Relaxed point defects in MgHgSe2 (I-42d)

Each is one defect in a periodic cell, named by the atoms that it adds and removes. Nearby atoms may have rearranged, and its site needn't be the most stable one. Unless it was free, the lattice is the bulk crystal's, which may come from another functional.

One interstitial Mg atom (Hg12Mg13Se24, charge +2), relaxed in r2SCAN:
49
Lattice="3.0207 -9.0622 -6.0976 3.0207 9.0622 -6.0976 9.0622 -3.0207 6.0976" pbc="T T T"
Mg 6.083 -3.027 -9.151
Hg 9.025 0.016 -9.118
Se 4.59 -4.368 -7.555
Se 7.572 -1.627 -7.62
Se 4.614 1.579 -7.624
Mg 3.035 -9.03 -6.062
Mg 9.091 -3.014 -6.115
Hg 6.114 -0.026 -6.106
Hg 12.02 0.033 -6.07
Mg 3.211 3.007 -6.094
Hg 6.067 -6.015 -6.015
Mg 3.04 -2.991 -6.045
Se 4.451 -7.524 -4.559
Se 10.495 -1.538 -4.572
Se 7.677 1.515 -4.596
Se 7.71 -4.506 -4.546
Se 13.736 -4.494 -4.517
Se 4.436 -1.437 -4.547
Se 4.485 4.54 -4.549
Hg 5.896 -3.154 -3.196
Mg 9.079 -0.005 -3.13
Hg 6.073 2.971 -3.078
Mg 3.06 -6.027 -3.025
Mg 9.09 -6.042 -3.036
Hg 12.111 -2.963 -3.022
Mg 3 0.037 -3.022
Se 7.576 -7.449 -1.553
Se 7.539 4.635 -1.569
Se 10.522 -10.693 -1.467
Se 4.542 -4.602 -1.484
Se 10.628 -4.643 -1.543
Se 1.527 -1.379 -1.481
Se 7.566 -1.35 -1.459
Se 10.591 1.366 -1.471
Se 4.48 1.486 -1.547
Hg 9.153 3.281 -0.051
Mg 6.069 -6.062 -0.03
Hg 9.035 -3.23 -0.025
Hg 3.042 -2.999 0.045
Mg 5.869 0.038 -0.009
Mg 9.075 0.025 0.103
Se 10.688 -7.576 1.526
Se 10.616 -1.439 1.5
Se 7.515 1.486 1.48
Se 7.425 -4.563 1.564
Se 4.606 -1.483 1.557
Hg 9.266 -5.89 2.924
Mg 6.029 -2.99 3.037
Hg 9.036 0.053 3.402

One interstitial Hg atom (Hg13Mg12Se24, charge +2), loosely relaxed in r2SCAN:
49
Lattice="3.0207 -9.0622 -6.0976 3.0207 9.0622 -6.0976 9.0622 -3.0207 6.0976" pbc="T T T"
Mg 6.098 -3.217 -9.128
Hg 9.038 0.04 -9.111
Se 7.509 -1.63 -7.699
Se 4.501 -4.477 -7.603
Se 4.654 1.599 -7.573
Mg 9.016 -2.986 -6.186
Mg 3.009 -3.06 -6.066
Hg 6.035 -0.138 -6.085
Mg 3.106 2.917 -6.072
Hg 6.063 5.863 -6.072
Mg 3.187 -9.024 -6.022
Hg 6.097 -5.939 -6.028
Se 7.721 -4.471 -4.571
Se 10.57 -1.651 -4.645
Se 7.758 1.362 -4.648
Se 4.505 -7.46 -4.548
Se 4.429 -1.558 -4.55
Se 4.499 4.376 -4.524
Se 13.886 -4.395 -4.349
Hg 5.999 2.574 -3.193
Mg 3.038 -6.012 -3.052
Mg 9.15 -0.169 -3.146
Mg 9.066 -5.993 -3.049
Hg 6.054 -3.029 -3.037
Mg 3.026 -0.044 -3.038
Hg 12.041 -2.912 -2.794
Se 10.767 1.269 -1.686
Se 7.397 4.619 -1.718
Se 7.617 -7.488 -1.546
Se 4.585 -4.661 -1.536
Se 10.571 -4.653 -1.49
Se 7.565 -1.381 -1.528
Se 4.469 1.385 -1.468
Se 10.529 -10.826 -1.403
Se 1.583 -1.447 -1.439
Mg 6.074 -6.106 -0.05
Hg 9.088 -9.028 0.047
Hg 9.007 -3.044 -0.017
Mg 5.892 -0.144 -0.013
Hg 8.978 1.425 0.013
Hg 9.169 4.438 -0.007
Se 7.38 -4.521 1.496
Se 4.488 -1.555 1.525
Se 10.664 -1.573 1.515
Se 10.629 -7.527 1.585
Se 7.28 1.165 1.764
Hg 9.178 -5.727 2.931
Mg 5.996 -2.959 2.98
Hg 9.194 -0.298 3.313

Se in place of one Mg atom (Hg12Mg11Se25, charge +2), relaxed in r2SCAN:
48
Lattice="3.0207 -9.0622 -6.0976 3.0207 9.0622 -6.0976 9.0622 -3.0207 6.0976" pbc="T T T"
Mg 6.064 -2.981 -9.189
Mg 5.996 2.982 -9.193
Hg 9.112 -0.172 -9.041
Se 4.53 -4.374 -7.658
Se 7.488 -1.606 -7.585
Se 4.562 1.6 -7.606
Hg 6.165 -5.92 -6.265
Mg 9.02 -3.045 -6.107
Mg 3.035 3.001 -6.094
Hg 6.014 0.003 -5.994
Hg 11.945 0.167 -5.975
Hg 6.195 5.849 -5.959
Se 4.516 -7.595 -4.638
Se 7.607 -4.518 -4.558
Se 13.597 -4.474 -4.611
Se 10.434 -1.512 -4.607
Se 7.66 1.528 -4.577
Se 4.418 4.509 -4.552
Se 4.385 -1.509 -4.535
Mg 9.053 -6.037 -3.094
Mg 9.042 -0.002 -3.06
Hg 12.004 2.983 -3.087
Hg 6.026 -2.969 -3.024
Mg 3.005 0.035 -3.032
Hg 6.061 3.003 -3.049
Hg 11.965 -2.865 -2.925
Se 7.52 -7.442 -1.588
Se 4.529 -4.675 -1.6
Se 10.563 -4.647 -1.562
Se 10.571 -10.555 -1.473
Se 1.558 -1.51 -1.453
Se 7.559 -1.415 -1.525
Se 4.555 1.392 -1.528
Se 10.583 1.383 -1.524
Se 7.537 4.655 -1.541
Hg 8.962 2.94 -0.14
Mg 6.029 -6.04 -0.027
Mg 12.081 -6.008 -0.014
Hg 9.06 -3.04 -0.041
Mg 6.067 -0.009 0
Se 10.681 -7.52 1.523
Se 7.464 -4.534 1.505
Se 4.676 -1.526 1.538
Se 10.665 -1.543 1.503
Se 7.468 1.503 1.531
Hg 9.175 0.05 2.969
Mg 6.09 -3.05 3.064
Se 9.064 -3.028 6.084

Se in place of one Mg atom (Hg12Mg11Se25, charge -2), loosely relaxed in r2SCAN:
48
Lattice="3.0207 -9.0622 -6.0976 3.0207 9.0622 -6.0976 9.0622 -3.0207 6.0976" pbc="T T T"
Mg 5.923 -2.947 -9.073
Se 4.49 1.685 -7.676
Se 4.424 -4.405 -7.601
Se 7.54 -1.542 -7.629
Hg 5.966 0.052 -6.16
Mg 9.059 -2.972 -6.135
Mg 9.004 3.025 -6.099
Mg 3.055 3.142 -6.146
Hg 5.804 -6.057 -5.937
Hg 6.098 6.202 -5.309
Se 4.192 -7.69 -4.728
Se 7.638 -4.533 -4.667
Se 13.802 -4.404 -4.607
Se 10.452 -1.497 -4.566
Se 4.393 -1.449 -4.636
Se 7.584 1.544 -4.551
Se 4.373 4.478 -4.349
Mg 2.983 -6.016 -3.187
Mg 8.995 -6.009 -3.058
Hg 12.111 -3.108 -3.113
Hg 6.007 -3.031 -3.127
Mg 9.028 0.018 -3.067
Hg 11.739 3.179 -3.147
Hg 5.798 -8.612 -2.97
Mg 2.862 -0.11 -2.982
Mg 9.115 6.12 -2.887
Hg 6.009 2.906 -2.817
Se 4.641 -4.791 -1.701
Se 2.636 -2.575 -1.713
Se 7.471 -1.372 -1.565
Se 10.49 -4.577 -1.526
Se 10.485 1.457 -1.515
Se 7.574 4.609 -1.47
Se 10.737 -10.763 -1.38
Se 7.574 -7.416 -1.438
Se 4.362 1.361 -1.441
Hg 9.163 -9.153 -0.09
Mg 11.979 -6.015 0.013
Hg 9.09 -2.86 0.014
Mg 5.95 -0.022 0.009
Hg 9.145 3.098 0.249
Se 7.241 -4.319 1.363
Se 10.502 -7.462 1.532
Se 10.713 -1.401 1.503
Se 7.391 1.52 1.518
Se 4.712 -1.244 1.903
Hg 8.922 -0.062 3.084
Se 9.855 -3.957 4.437

Se in place of one Mg atom (Hg12Mg11Se25, charge +1, atomic moments summing to 0.7 μB), relaxed in r2SCAN:
48
Lattice="3.0207 -9.0622 -6.0976 3.0207 9.0622 -6.0976 9.0622 -3.0207 6.0976" pbc="T T T"
Mg 6.093 -2.986 -9.174
Se 4.587 -4.379 -7.628
Se 7.556 -1.582 -7.632
Se 4.583 1.626 -7.594
Hg 6.062 -6.008 -6.052
Mg 3.054 -2.986 -6.122
Mg 9.067 -3.024 -6.147
Mg 3.027 3.008 -6.093
Hg 6.051 -0.038 -6.044
Hg 11.993 0.176 -6.007
Hg 6.226 5.881 -5.934
Se 4.437 -7.542 -4.625
Se 7.666 -4.481 -4.577
Se 10.456 -1.49 -4.617
Se 7.653 1.523 -4.582
Se 4.429 4.507 -4.562
Se 13.53 -4.55 -4.548
Se 4.416 -1.502 -4.537
Hg 5.971 -9.007 -3.076
Mg 3.035 -6.056 -3.076
Mg 9.067 -6.003 -3.075
Mg 9.051 0.005 -3.067
Hg 12.081 2.975 -3.066
Mg 9.062 6.016 -3.065
Hg 6.072 -2.972 -3.034
Mg 3.024 0.038 -3.026
Hg 6.025 2.967 -3.029
Hg 11.989 -2.834 -2.928
Se 10.498 -10.548 -1.552
Se 7.541 -7.418 -1.574
Se 4.567 -4.645 -1.567
Se 10.584 -4.619 -1.54
Se 1.623 -1.568 -1.511
Se 7.581 -1.404 -1.51
Se 4.523 1.412 -1.487
Se 10.58 1.389 -1.529
Se 7.553 4.614 -1.549
Se 11.767 5.715 -0.322
Hg 8.957 2.909 -0.068
Mg 6.05 -6.041 -0.011
Hg 9.061 -3.042 0.007
Mg 6.041 -0.023 -0.005
Se 10.72 -7.529 1.509
Se 7.472 -4.55 1.535
Se 10.667 -1.522 1.529
Se 4.641 -1.483 1.567
Se 7.429 1.473 1.555
Hg 9.176 0.08 3.03

Se in place of one Mg atom (Hg12Mg11Se25, charge -1, atomic moments summing to 0.6 μB), loosely relaxed in r2SCAN:
48
Lattice="3.0207 -9.0622 -6.0976 3.0207 9.0622 -6.0976 9.0622 -3.0207 6.0976" pbc="T T T"
Mg 5.963 -2.948 -9.153
Mg 6.029 2.979 -9.167
Se 4.505 -4.38 -7.611
Se 7.531 -1.588 -7.618
Se 4.495 1.637 -7.622
Mg 9.044 -2.983 -6.093
Hg 11.997 -0.127 -6.144
Hg 6.014 0.017 -6.103
Mg 9.093 2.988 -6.077
Hg 5.944 -5.999 -5.955
Hg 6.212 5.778 -5.803
Se 4.337 -7.588 -4.646
Se 13.801 -4.363 -4.604
Se 4.348 -1.367 -4.575
Se 7.595 -4.438 -4.546
Se 10.449 -1.544 -4.501
Se 7.636 1.524 -4.549
Se 4.384 4.469 -4.458
Hg 11.951 2.707 -3.165
Hg 5.902 -8.961 -3.091
Hg 5.909 -2.915 -3.072
Mg 8.984 -5.994 -3.042
Hg 12.135 -3.17 -3.027
Mg 9.017 -0.015 -3.025
Mg 2.815 0.124 -2.947
Hg 6.061 2.967 -2.91
Se 1.993 -2.132 -1.89
Se 10.614 -10.631 -1.532
Se 7.529 -7.478 -1.534
Se 4.586 -4.712 -1.545
Se 10.497 -4.62 -1.484
Se 7.49 -1.411 -1.5
Se 4.449 1.442 -1.457
Se 7.556 4.663 -1.494
Se 10.451 1.418 -1.449
Se 0.773 -0.181 -1.139
Mg 12.063 -6 0.016
Mg 5.982 0.01 0.002
Mg 12.069 0.031 -0.017
Hg 9.041 -2.978 0.06
Hg 9.125 3.211 0.208
Se 10.679 -7.658 1.413
Se 10.592 -1.388 1.516
Se 7.364 1.612 1.473
Se 7.464 -4.559 1.564
Se 4.632 -1.496 1.595
Mg 6.081 -3.003 3.093
Hg 8.917 0.138 3.062

Se in place of one Hg atom (Hg11Mg12Se25, charge +2), relaxed in r2SCAN:
48
Lattice="3.0207 -9.0622 -6.0976 3.0207 9.0622 -6.0976 9.0622 -3.0207 6.0976" pbc="T T T"
Mg 6.011 -2.998 -9.151
Se 4.548 -4.425 -7.632
Se 7.573 -1.508 -7.59
Se 4.522 1.535 -7.595
Mg 9.022 2.999 -6.153
Hg 5.984 -6.048 -6.09
Mg 3.047 -3.016 -6.136
Mg 9.103 -3.021 -6.051
Se 6.045 -0.003 -6.103
Se 4.404 -7.58 -4.584
Se 7.672 -4.573 -4.602
Se 13.701 -4.54 -4.619
Se 4.604 -1.472 -4.6
Se 10.53 -1.484 -4.591
Se 7.484 1.457 -4.598
Se 4.41 4.581 -4.6
Hg 11.982 -3.182 -3.152
Hg 6.188 -8.877 -3.142
Mg 3.037 -6.047 -3.068
Mg 9.062 -0.072 -3.06
Mg 3.029 0.058 -3.088
Mg 9.088 -6.048 -3.033
Mg 9.043 6.029 -3.047
Hg 6.241 -3.189 -2.896
Hg 5.813 3.167 -2.881
Se 10.585 -10.695 -1.551
Se 1.543 -1.416 -1.608
Se 10.559 1.393 -1.582
Se 7.604 -7.45 -1.468
Se 4.49 -4.62 -1.528
Se 10.55 -4.616 -1.477
Se 7.554 -1.407 -1.492
Se 4.502 1.385 -1.485
Se 7.541 4.613 -1.52
Hg 9.199 -9.064 0.002
Hg 3.002 -2.954 -0.014
Mg 6.038 -0.007 0.034
Mg 12.034 0.026 0.021
Hg 9.061 2.957 0.001
Hg 9.003 -3.045 0.074
Se 10.717 -7.509 1.545
Se 7.378 -4.588 1.525
Se 4.607 -1.52 1.542
Se 10.649 -1.508 1.509
Se 7.457 1.502 1.538
Hg 9.042 -6.032 3.034
Hg 9.058 0.004 3.058
Mg 9.087 -3.052 6.035

Mg in place of one Se atom (Hg12Mg13Se23, charge +2), loosely relaxed in r2SCAN:
48
Lattice="3.0207 -9.0622 -6.0976 3.0207 9.0622 -6.0976 9.0622 -3.0207 6.0976" pbc="T T T"
Mg 6.048 -3.258 -9.113
Mg 6.111 -0.048 -9.026
Mg 5.906 3.326 -8.918
Se 7.512 -1.671 -7.666
Se 4.627 1.499 -7.664
Se 4.511 -4.594 -7.583
Hg 6.461 -5.78 -6.311
Mg 3.109 -3.049 -6.088
Mg 9.077 -3.006 -6.091
Mg 3.08 2.998 -6.106
Hg 6.272 -0.201 -5.781
Se 10.471 -1.418 -4.649
Se 4.503 4.503 -4.628
Se 7.711 -4.467 -4.469
Se 13.743 -4.519 -4.455
Se 4.42 -1.531 -4.512
Se 7.739 1.548 -4.542
Hg 5.465 -8.118 -3.709
Hg 11.778 -2.999 -3.084
Hg 6.057 3.025 -3.076
Mg 9.105 -6.076 -3.002
Hg 6.039 -2.945 -2.951
Mg 3.022 0.031 -3.019
Mg 9.118 0.025 -3.008
Se 7.472 -7.482 -1.675
Se 10.71 1.435 -1.561
Se 10.565 -10.675 -1.541
Se 10.606 -4.669 -1.47
Se 1.631 -1.501 -1.525
Se 7.604 -1.38 -1.487
Se 4.615 1.368 -1.51
Se 7.563 4.651 -1.527
Se 4.594 -4.575 -1.427
Mg 11.831 5.652 -0.35
Hg 9.003 -8.971 -0.172
Hg 8.884 2.777 -0.248
Mg 6.163 -6.068 -0.032
Hg 9.024 -3.068 0.006
Mg 6.069 -0.055 0.096
Hg 3.251 -2.915 0.205
Se 10.691 -7.593 1.445
Se 10.738 -1.565 1.452
Se 7.422 -4.492 1.561
Se 7.527 1.491 1.57
Se 4.485 -1.231 1.709
Hg 9.159 -5.969 2.928
Mg 5.949 -2.903 2.997
Hg 9.119 -0.158 2.963

Mg in place of one Se atom (Hg12Mg13Se23, charge +4), loosely relaxed in r2SCAN:
48
Lattice="3.0207 -9.0622 -6.0976 3.0207 9.0622 -6.0976 9.0622 -3.0207 6.0976" pbc="T T T"
Mg 6.125 -3.213 -9.29
Hg 9.521 -0.335 -8.798
Mg 5.78 -0.132 -8.76
Mg 5.547 3.649 -8.679
Se 4.565 -4.476 -7.717
Se 7.473 -1.577 -7.638
Se 4.503 1.601 -7.612
Hg 6.469 -5.682 -6.441
Mg 3.119 -3.017 -6.217
Hg 6.081 5.92 -6.086
Mg 9.075 -3.009 -6.042
Hg 6.059 0.158 -5.491
Se 10.457 -1.36 -4.678
Se 4.376 -1.509 -4.586
Se 4.53 4.379 -4.629
Se 7.652 -4.453 -4.513
Se 13.733 -4.461 -4.458
Se 7.801 1.659 -4.495
Mg 9.098 -6.052 -3.13
Hg 11.62 -3.007 -3.109
Hg 6.068 -2.827 -3.032
Mg 3.004 0.04 -3.038
Mg 9.177 0.089 -2.998
Hg 6.126 3.072 -2.928
Se 10.556 -10.66 -1.624
Se 4.633 -4.576 -1.601
Se 7.613 -1.318 -1.553
Se 10.751 1.525 -1.571
Se 7.633 -7.435 -1.537
Se 10.532 -4.674 -1.51
Se 1.608 -1.485 -1.542
Se 4.586 1.393 -1.539
Se 7.609 4.72 -1.479
Mg 11.689 5.565 -0.471
Hg 8.869 2.751 -0.25
Mg 6.075 -6.026 -0.098
Hg 8.968 -3.027 -0.067
Hg 9.188 -9.063 -0.034
Mg 6.103 0.03 0.015
Mg 11.979 -0.012 0.057
Se 10.732 -7.496 1.397
Se 4.61 -1.522 1.422
Se 7.419 -4.518 1.455
Se 10.66 -1.619 1.455
Se 7.529 1.479 1.555
Hg 9.162 -5.879 2.823
Mg 6.027 -3.003 2.943
Hg 9.172 -0.122 2.976

Mg in place of one Se atom (Hg12Mg13Se23, charge +3, atomic moments summing to 0.5 μB), relaxed in r2SCAN:
48
Lattice="3.0207 -9.0622 -6.0976 3.0207 9.0622 -6.0976 9.0622 -3.0207 6.0976" pbc="T T T"
Mg 6.026 -3.229 -9.183
Mg 6.188 0.019 -9.01
Mg 5.633 3.593 -8.764
Se 4.639 1.531 -7.665
Se 4.52 -4.558 -7.623
Se 7.435 -1.708 -7.567
Hg 6.501 -5.722 -6.379
Mg 3.103 -3.027 -6.147
Mg 9.106 -3.034 -6.05
Mg 3.042 2.969 -6.087
Hg 6.144 6.032 -5.997
Hg 6.197 -0.093 -5.687
Se 10.463 -1.423 -4.62
Se 4.49 4.462 -4.616
Se 7.672 -4.449 -4.475
Se 4.374 -1.512 -4.537
Se 7.76 1.581 -4.529
Se 13.786 -4.433 -4.437
Hg 5.946 -8.832 -3.134
Mg 9.11 -6.039 -3.071
Hg 11.805 -2.983 -3.054
Hg 6.038 -2.853 -2.985
Mg 2.996 0.048 -3.03
Mg 9.146 0.059 -2.999
Hg 6.09 3.04 -3.034
Se 10.553 -10.657 -1.595
Se 7.583 -7.43 -1.568
Se 1.602 -1.502 -1.559
Se 10.752 1.462 -1.565
Se 10.585 -4.656 -1.501
Se 4.607 -4.568 -1.518
Se 7.617 -1.348 -1.513
Se 4.6 1.381 -1.537
Se 7.592 4.656 -1.5
Mg 11.708 5.565 -0.475
Hg 8.904 2.747 -0.241
Hg 9.043 -9.084 -0.088
Mg 6.096 -6.036 -0.049
Hg 9.008 -3.064 -0.036
Mg 6.089 -0.004 0.04
Se 10.657 -7.532 1.389
Se 10.696 -1.583 1.442
Se 7.385 -4.47 1.507
Se 4.553 -1.387 1.546
Se 7.52 1.493 1.56
Hg 9.112 -5.915 2.845
Mg 5.959 -2.939 2.997
Hg 9.149 -0.122 2.959

Hg in place of one Se atom (Hg13Mg12Se23, charge -2), relaxed in r2SCAN:
48
Lattice="3.0207 -9.0622 -6.0976 3.0207 9.0622 -6.0976 9.0622 -3.0207 6.0976" pbc="T T T"
Mg 6.09 -3.055 -9.205
Hg 7.997 0.929 -8.894
Se 4.588 -4.425 -7.741
Se 7.624 -1.723 -7.682
Se 4.603 1.586 -7.618
Mg 9.118 -3.07 -6.151
Hg 6.077 -0.229 -6.161
Mg 3.138 -3.148 -6.098
Mg 3.059 2.984 -6.126
Hg 5.231 -8.145 -5.807
Hg 5.108 -5.381 -4.916
Se 7.657 1.447 -4.654
Se 13.72 -4.522 -4.618
Se 10.511 -1.542 -4.606
Se 4.488 4.497 -4.633
Se 7.876 -4.507 -4.51
Se 4.501 -1.615 -4.523
Hg 12.082 2.797 -3.222
Mg 9.07 -0.025 -3.103
Mg 3.228 -6.009 -2.959
Mg 9.186 -6.042 -3
Hg 6.262 -3.062 -2.967
Hg 12.105 -2.988 -3.022
Mg 3.104 -0.055 -3.043
Hg 6.016 2.899 -3.048
Se 1.535 -1.661 -1.725
Se 10.572 -10.715 -1.632
Se 7.623 -7.462 -1.589
Se 7.6 4.595 -1.618
Se 10.7 -4.653 -1.456
Se 4.505 1.399 -1.484
Se 10.568 1.354 -1.541
Se 4.606 -4.505 -1.373
Se 7.657 -1.38 -1.446
Mg 11.965 5.739 -0.352
Hg 9.013 -9.074 -0.098
Mg 6.118 -6.103 -0.055
Hg 9.141 -3.076 0.041
Mg 6.01 -0.033 -0.004
Hg 9.051 3.014 -0.02
Hg 3.149 -2.869 0.177
Se 10.737 -7.74 1.478
Se 7.466 -4.567 1.51
Se 10.749 -1.546 1.532
Se 7.484 1.49 1.487
Se 4.551 -1.286 1.672
Mg 5.99 -2.975 2.913
Hg 9.131 0.036 3.048

Hg in place of one Se atom (Hg13Mg12Se23, charge -1, atomic moments summing to 0.6 μB), relaxed in r2SCAN:
48
Lattice="3.0207 -9.0622 -6.0976 3.0207 9.0622 -6.0976 9.0622 -3.0207 6.0976" pbc="T T T"
Mg 6.089 -3.062 -9.131
Hg 8.167 1.046 -8.991
Se 7.626 -1.56 -7.755
Se 4.613 -4.472 -7.576
Se 4.597 1.573 -7.625
Mg 9.055 -3.015 -6.207
Hg 12.038 -0.076 -6.188
Mg 3.062 -3.075 -6.123
Hg 6.079 -0.191 -6.111
Mg 3.066 2.996 -6.127
Hg 5.214 -5.563 -4.947
Se 13.714 -4.571 -4.588
Se 7.771 -4.5 -4.557
Se 10.475 -1.559 -4.611
Se 7.661 1.467 -4.638
Se 4.466 4.517 -4.607
Se 4.488 -1.619 -4.546
Hg 12.088 2.771 -3.216
Hg 12.11 -2.996 -3.056
Mg 3.126 -0.048 -3.051
Mg 9.064 -0.024 -3.1
Hg 6.03 2.944 -3.066
Mg 9.133 -6.042 -3.041
Mg 3.154 -5.988 -2.913
Hg 6.209 -3.026 -2.945
Se 1.546 -1.678 -1.745
Se 10.587 -10.729 -1.616
Se 7.579 4.616 -1.596
Se 7.621 -7.448 -1.548
Se 10.642 -4.63 -1.508
Se 7.658 -1.397 -1.452
Se 4.559 1.388 -1.503
Se 10.563 1.352 -1.543
Se 4.593 -4.523 -1.382
Mg 11.938 5.678 -0.349
Mg 6.124 -6.071 -0.012
Mg 6.045 -0.033 0.007
Hg 9.032 3.008 -0.031
Hg 9.141 -3.06 0.065
Hg 3.139 -2.88 0.181
Hg 2.279 0.765 0.17
Se 10.765 -7.747 1.447
Se 7.483 -4.554 1.539
Se 10.761 -1.531 1.545
Se 7.509 1.48 1.528
Se 4.55 -1.281 1.663
Mg 5.982 -2.969 2.93
Hg 9.165 0.022 3.084

As in place of one Mg atom (AsHg12Mg11Se24, charge +3), relaxed in r2SCAN:
48
Lattice="3.0207 -9.0622 -6.0976 3.0207 9.0622 -6.0976 9.0622 -3.0207 6.0976" pbc="T T T"
Mg 6.084 -2.916 -9.225
Mg 5.978 2.97 -9.228
Hg 9.147 -0.252 -8.972
Se 4.536 -4.312 -7.679
Se 4.596 1.593 -7.606
Se 7.458 -1.598 -7.55
Hg 6.19 -5.872 -6.342
Mg 8.988 -3.071 -6.096
Mg 3.072 2.987 -6.096
Hg 5.992 0.004 -5.922
Hg 11.936 0.206 -5.903
Hg 6.275 5.774 -5.847
Se 4.43 -7.696 -4.752
Se 13.696 -4.354 -4.755
Se 10.425 -1.514 -4.629
Se 7.668 1.542 -4.579
Se 7.568 -4.539 -4.544
Se 4.34 -1.491 -4.489
Se 4.41 4.508 -4.534
Mg 9.058 -6.039 -3.104
Mg 9.03 -0.009 -3.07
Hg 11.867 2.94 -3.144
Hg 6.014 -2.95 -3.023
Mg 2.951 0.046 -2.972
Hg 6.052 2.977 -3.047
Mg 9.161 5.964 -2.989
Hg 11.938 -2.775 -2.899
Se 7.543 -7.472 -1.597
Se 4.497 -4.664 -1.622
Se 10.587 -4.633 -1.608
Se 7.552 -1.411 -1.53
Se 4.553 1.378 -1.508
Se 10.581 1.351 -1.51
Se 7.521 4.653 -1.539
Se 10.742 -10.675 -1.374
Se 1.371 -1.408 -1.331
Hg 8.906 2.896 -0.201
Mg 6.015 -6.048 -0.074
Hg 9.072 -3.044 -0.1
Mg 12.078 -5.965 -0.02
As 0.007 0.004 -0.011
Mg 6.081 -0.014 0.019
Se 7.452 -4.519 1.448
Se 10.683 -7.47 1.537
Se 10.684 -1.574 1.472
Se 4.724 -1.546 1.587
Se 7.495 1.489 1.552
Hg 9.311 0.095 2.899

As in place of one Mg atom (AsHg12Mg11Se24, charge +1), relaxed in r2SCAN:
48
Lattice="3.0207 -9.0622 -6.0976 3.0207 9.0622 -6.0976 9.0622 -3.0207 6.0976" pbc="T T T"
Mg 6.05 -3.006 -9.169
Mg 6.015 2.995 -9.175
Hg 9.09 -0.09 -9.09
Se 4.532 -4.406 -7.639
Se 7.517 -1.608 -7.61
Se 4.546 1.606 -7.613
Hg 6.109 -5.983 -6.185
Mg 9.04 -3.031 -6.109
Mg 3.023 3.009 -6.097
Hg 6.034 0.003 -6.047
Hg 11.988 0.104 -6.025
Hg 6.135 5.918 -6.023
Se 4.482 -7.574 -4.608
Se 7.629 -4.519 -4.571
Se 13.614 -4.51 -4.565
Se 4.416 -1.514 -4.567
Se 10.448 -1.515 -4.589
Se 7.655 1.521 -4.574
Se 4.421 4.514 -4.562
Mg 9.055 -6.036 -3.08
Mg 3.025 0.016 -3.059
Mg 9.05 -0.001 -3.055
Hg 12.053 3.004 -3.06
Hg 6.033 -2.994 -3.035
Hg 12.008 -2.941 -2.964
Hg 6.053 3.014 -3.043
Se 7.526 -7.433 -1.564
Se 4.538 -4.669 -1.574
Se 10.543 -10.572 -1.507
Se 10.553 -4.645 -1.534
Se 1.585 -1.492 -1.503
Se 7.556 -1.416 -1.526
Se 4.543 1.399 -1.534
Se 10.576 1.399 -1.525
Se 7.546 4.651 -1.539
Hg 9.012 2.988 -0.075
Mg 6.036 -6.038 -0.009
Mg 12.08 -6.029 -0.01
Hg 9.052 -3.032 -0.012
Mg 6.054 -0.004 -0.009
Se 10.677 -7.54 1.522
Se 7.457 -4.534 1.527
Se 4.65 -1.513 1.52
Se 10.663 -1.525 1.516
Se 7.454 1.512 1.516
Mg 6.061 -3.023 3.05
Hg 9.115 0.038 3.001
As 9.057 -3.034 6.071

As in place of one Hg atom (AsHg11Mg12Se24, charge +3), relaxed in r2SCAN:
48
Lattice="3.0207 -9.0622 -6.0976 3.0207 9.0622 -6.0976 9.0622 -3.0207 6.0976" pbc="T T T"
Mg 5.941 -2.973 -9.16
Se 4.535 -4.433 -7.643
Se 7.411 -1.343 -7.481
Se 4.683 1.357 -7.483
Mg 9.013 2.993 -6.17
Hg 5.967 -6.059 -6.116
As 6.045 0.001 -6.086
Mg 3.005 3.035 -6.053
Mg 9.083 -2.98 -6.013
Se 13.691 -4.542 -4.677
Se 4.697 -1.39 -4.713
Se 7.395 1.368 -4.695
Se 4.4 -7.591 -4.599
Se 7.675 -4.597 -4.62
Se 10.568 -1.473 -4.58
Se 4.4 4.637 -4.599
Hg 6.262 -8.744 -3.182
Hg 11.88 -3.337 -3.237
Mg 9.065 -0.103 -3.056
Mg 3.046 0.078 -3.119
Hg 12.051 3.021 -3.062
Mg 3.113 -6.052 -3.043
Mg 9.09 -6.062 -3.025
Mg 9.022 6.025 -3.039
Hg 6.338 -3.241 -2.858
Hg 5.721 3.254 -2.816
Se 1.562 -1.411 -1.658
Se 10.599 -10.702 -1.579
Se 10.579 1.358 -1.587
Se 4.502 -4.58 -1.512
Se 7.542 -1.397 -1.477
Se 4.502 1.381 -1.492
Se 7.508 4.64 -1.497
Se 7.641 -7.458 -1.418
Se 10.516 -4.623 -1.442
Mg 12.106 -6.053 -0.052
Hg 9.297 -9.078 0.016
Hg 2.999 -2.894 -0.019
Hg 9.045 2.92 -0.035
Hg 8.955 -3.039 0.112
Mg 6.021 -0.006 0.052
Se 7.349 -4.613 1.542
Se 10.651 -1.514 1.488
Se 7.454 1.503 1.533
Se 10.755 -7.518 1.594
Se 4.583 -1.504 1.574
Hg 9.059 -0.002 3.025
Mg 9.103 -3.057 5.992
